Relaxed crystal structures

TiIrVO6 (P-421m), relaxed in r2SCAN:
{"group": "P-42_1m", "cell": {"a": 4.528, "c": 9.051}, "sites": [["Ir", "2c", 0, 0.5, 0.0812], ["V", "2c", 0, 0.5, 0.4141], ["Ti", "2c", 0, 0.5, 0.7376], ["O", "4e", 0.3036, 0.8036, 0.0898], ["O", "4e", 0.2965, 0.7965, 0.4202], ["O", "4e", 0.3046, 0.8046, 0.7452]]}

RhTiVO6 (P-421m), relaxed in r2SCAN:
{"group": "P-42_1m", "cell": {"a": 4.596, "c": 8.764}, "sites": [["Rh", "2c", 0, 0.5, 0.0853], ["V", "2c", 0, 0.5, 0.4228], ["Ti", "2c", 0, 0.5, 0.7592], ["O", "4e", 0.3016, 0.8016, 0.0928], ["O", "4e", 0.3041, 0.8041, 0.4284], ["O", "4e", 0.3085, 0.8085, 0.733]]}

RhTiVO6 (P21), relaxed in r2SCAN:
{"group": "P2_1", "cell": {"a": 4.627, "b": 4.684, "c": 8.73, "beta": 90.08}, "sites": [["Rh", "2a", 0.2491, 0, 0.0847], ["Ti", "2a", 0.2328, 0.0207, 0.7619], ["V", "2a", 0.2392, 0.0614, 0.412], ["O", "2a", 0.0429, 0.8026, 0.5792], ["O", "2a", 0.048, 0.8038, 0.9079], ["O", "2a", 0.0637, 0.8047, 0.2691], ["O", "2a", 0.4301, 0.174, 0.5717], ["O", "2a", 0.4517, 0.1976, 0.2642], ["O", "2a", 0.4465, 0.2033, 0.9073]]}

MgV2O4 (Fd-3m), relaxed in SCAN:
{"group": "Fd-3m", "origin": 2, "cell": {"a": 8.394}, "sites": [["Mg", "8a", 0.125, 0.125, 0.125], ["V", "16d", 0.5, 0.5, 0.5], ["O", "32e", 0.2596, 0.2596, 0.2596]]}

MgRhVO4 (Imma), relaxed in SCAN:
{"group": "Imma", "cell": {"a": 6.109, "b": 5.925, "c": 8.349}, "sites": [["Mg", "4e", 0, 0.25, 0.3801], ["V", "4a", 0, 0, 0], ["Rh", "4d", 0.25, 0.25, 0.75], ["O", "8h", 0, 0.9814, 0.2396], ["O", "8i", 0.2283, 0.25, 0.9962]]}

Mg2RhV3O8 (R-3m), relaxed in r2SCAN:
{"group": "R-3m", "cell": {"a": 5.912, "c": 14.884}, "sites": [["Rh", "3a", 0, 0, 0], ["V", "9d", 0.5, 0, 0.5], ["Mg", "6c", 0, 0, 0.3721], ["O", "6c", 0, 0, 0.2383], ["O", "18h", 0.1552, 0.8448, 0.0874]]}

Mg4CrRhV6O16 (R-3m), relaxed in r2SCAN:
{"group": "R-3m", "cell": {"a": 5.911, "c": 29.455}, "sites": [["Rh", "3a", 0, 0, 0], ["Cr", "3b", 0, 0, 0.5], ["V", "18h", 0.1682, 0.8318, 0.0842], ["Mg", "6c", 0, 0, 0.1864], ["Mg", "6c", 0, 0, 0.3134], ["O", "6c", 0, 0, 0.1193], ["O", "6c", 0, 0, 0.3809], ["O", "18h", 0.8449, 0.1551, 0.0443], ["O", "18h", 0.8467, 0.1533, 0.5418]]}

Zn2RhV3O8 (R-3m), relaxed in r2SCAN:
{"group": "R-3m", "cell": {"a": 5.936, "c": 14.668}, "sites": [["Rh", "3a", 0, 0, 0], ["V", "9d", 0.5, 0, 0.5], ["Zn", "6c", 0, 0, 0.3726], ["O", "6c", 0, 0, 0.2396], ["O", "18h", 0.1554, 0.8446, 0.0886]]}

Mg6Cr2RhV9O24 (P-1), relaxed in r2SCAN+U:
{"group": "P-1", "cell": {"a": 5.951, "b": 8.425, "c": 10.315, "alpha": 66.06, "beta": 73.23, "gamma": 90}, "sites": [["Mg", "2i", 0.0842, 0.7102, 0.8314], ["Mg", "2i", 0.2497, 0.6244, 0.5007], ["Mg", "2i", 0.4176, 0.0446, 0.165], ["Cr", "2i", 0.3333, 0.3323, 0.3333], ["Rh", "1a", 0, 0, 0], ["V", "1b", 0, 0, 0.5], ["V", "1e", 0.5, 0.5, 0], ["V", "1f", 0.5, 0, 0.5], ["V", "2i", 0.1664, 0.6637, 0.1683], ["V", "2i", 0.1673, 0.1686, 0.6643], ["V", "2i", 0.3356, 0.336, 0.8313], ["O", "2i", 0.0012, 0.749, 0.0145], ["O", "2i", 0.0189, 0.2399, 0.4937], ["O", "2i", 0.1424, 0.9072, 0.1725], ["O", "2i", 0.1599, 0.3994, 0.6806], ["O", "2i", 0.1742, 0.9363, 0.6515], ["O", "2i", 0.1924, 0.4195, 0.1664], ["O", "2i", 0.3206, 0.0985, 0.8332], ["O", "2i", 0.3293, 0.5748, 0.3234], ["O", "2i", 0.3361, 0.0892, 0.3448], ["O", "2i", 0.353, 0.5746, 0.8278], ["O", "2i", 0.4759, 0.2455, 0.4995], ["O", "2i", 0.4918, 0.7306, 0.016]]}
